Relaxed structures from a DFT study of Cu on Zn's site next to In on Zn's site in ZnO (P63mc)

They can include metastable forms, forms that only their symmetry keeps from distorting, and reference structures, such as a clean host or a free molecule. Many lattices were held, and may come from another functional. Learned potentials proposed many of the starting structures, and made any amorphous part.

A supercell with the defect (1 Cu, 1 In, 70 O and 68 Zn atoms), relaxed in r2SCAN:
140
Lattice="0 11.2078 -5.2115 8.0885 -8.4059 -5.2115 -8.0885 -8.4059 -5.2115" pbc="T T T"
O 0.019 -3.785 -13.651
O -0.016 -9.352 -13.615
Zn 0.001 -7.47 -13.032
Zn -1.615 -4.678 -13.023
Zn 1.641 -4.693 -13.027
Zn -3.281 -1.933 -13.037
Zn 0.043 -1.93 -13.032
Zn 3.256 -1.874 -13.016
O 0.174 -13.113 -11.065
O 0.019 -7.436 -11.051
O 1.63 -4.659 -11.053
O -1.619 0.937 -11.074
O 1.665 -10.253 -11.05
O 3.252 -7.457 -11.049
O -3.253 -7.437 -11.047
O -1.617 -4.665 -11.044
O -3.247 -1.874 -11.05
O 0.013 -1.874 -11.047
O 3.248 -1.855 -11.042
O -4.849 0.932 -11.05
O 1.613 0.932 -11.048
O 4.852 0.924 -11.036
O -1.617 -10.252 -10.925
Zn 0.036 -9.324 -10.503
Zn -0.002 -14.951 -10.418
Zn 1.669 -12.106 -10.393
Zn -1.617 -6.537 -10.43
Zn 1.64 -6.522 -10.42
Zn -3.242 -3.744 -10.423
Zn 0.006 -3.744 -10.422
Zn 3.243 -3.725 -10.429
Zn -1.617 -0.966 -10.433
Zn -4.856 -0.938 -10.418
Zn 1.623 -0.938 -10.416
Zn 4.865 -0.938 -10.385
Zn -6.475 1.862 -10.42
Zn -3.252 1.882 -10.413
Zn 0.014 1.881 -10.416
Zn 3.237 1.863 -10.417
Zn 6.471 1.863 -10.417
O -3.33 -9.283 -8.472
O 0.097 -9.284 -8.472
O -6.471 -3.72 -8.457
O 3.234 -3.721 -8.457
O 6.472 -3.716 -8.46
O -1.62 -0.928 -8.462
O -0.007 1.872 -8.451
O -1.616 4.68 -8.453
O -1.619 -12.303 -8.438
O 1.632 -12.135 -8.416
O 3.272 -9.317 -8.441
O -4.878 -6.512 -8.443
O -1.615 -6.544 -8.444
O 1.645 -6.51 -8.443
O 4.861 -6.519 -8.448
O -3.236 -3.737 -8.445
O 0 -3.735 -8.446
O -4.845 -0.928 -8.444
O 1.609 -0.933 -8.442
O 4.869 -0.943 -8.405
O -6.46 1.851 -8.445
O -3.229 1.872 -8.449
O 3.223 1.852 -8.443
O 6.47 1.861 -8.44
O 4.836 4.618 -8.441
O -4.846 4.672 -8.447
O 1.611 4.677 -8.446
In -1.617 -10.329 -7.984
Zn -4.93 -10.273 -7.806
Zn 1.696 -10.273 -7.804
Zn 4.869 -10.274 -7.8
Zn -3.262 -7.405 -7.809
Zn 0.033 -7.406 -7.809
Zn 3.254 -7.448 -7.805
Zn -1.616 -4.661 -7.823
Zn -4.869 -4.645 -7.807
Zn 1.628 -4.643 -7.805
Zn 4.857 -4.645 -7.813
Zn -6.461 -1.864 -7.818
Zn -3.233 -1.869 -7.821
Zn -0.01 -1.868 -7.819
Zn 3.23 -1.864 -7.817
Zn -4.843 0.934 -7.81
Zn -1.618 0.932 -7.818
Zn 1.605 0.931 -7.816
Zn 4.85 0.938 -7.815
Zn -3.226 3.742 -7.824
Zn -0.004 3.742 -7.823
Zn 3.209 3.716 -7.814
Zn -1.619 6.542 -7.808
Zn 1.596 6.538 -7.802
Zn 6.469 -1.898 -7.691
O 4.685 -4.704 -5.856
O -3.231 3.747 -5.85
O -0.006 3.746 -5.85
O -6.462 -7.488 -5.836
O -3.234 -7.468 -5.84
O 0 -7.469 -5.84
O 3.226 -7.487 -5.833
O 6.471 -7.488 -5.841
O -4.819 -4.663 -5.834
O -1.618 -4.671 -5.848
O 1.585 -4.661 -5.833
O -3.221 -1.86 -5.845
O -0.019 -1.861 -5.845
O 3.189 -1.845 -5.838
O -1.618 0.942 -5.845
O 1.602 0.949 -5.84
O 3.222 3.746 -5.84
O -1.618 6.549 -5.84
O 1.605 6.551 -5.829
O -0.001 9.328 -5.826
Cu 6.474 -4.181 -5.449
Zn 4.82 -0.921 -5.289
Zn -4.863 -6.526 -5.214
Zn -1.617 -6.528 -5.215
Zn 1.627 -6.523 -5.213
Zn 4.855 -6.544 -5.209
Zn -3.217 -3.723 -5.21
Zn -0.019 -3.724 -5.208
Zn 3.188 -3.699 -5.184
Zn -4.818 -0.911 -5.203
Zn -1.621 -0.918 -5.2
Zn 1.58 -0.912 -5.207
Zn -3.224 1.887 -5.209
Zn -0.01 1.887 -5.211
Zn 3.213 1.884 -5.209
Zn -1.618 4.686 -5.214
Zn 1.607 4.68 -5.216
Zn -0.013 7.467 -5.171
O -3.23 -3.727 -3.233
O -0.008 -3.727 -3.233
O 3.221 -3.728 -3.207
O -1.62 -0.92 -3.228
O 1.58 -0.914 -3.231
O -0.01 1.886 -3.239
Zn -0.022 -1.867 -2.591
Zn -1.619 0.952 -2.602
Zn 1.597 0.956 -2.599
Zn -0.002 3.757 -2.598
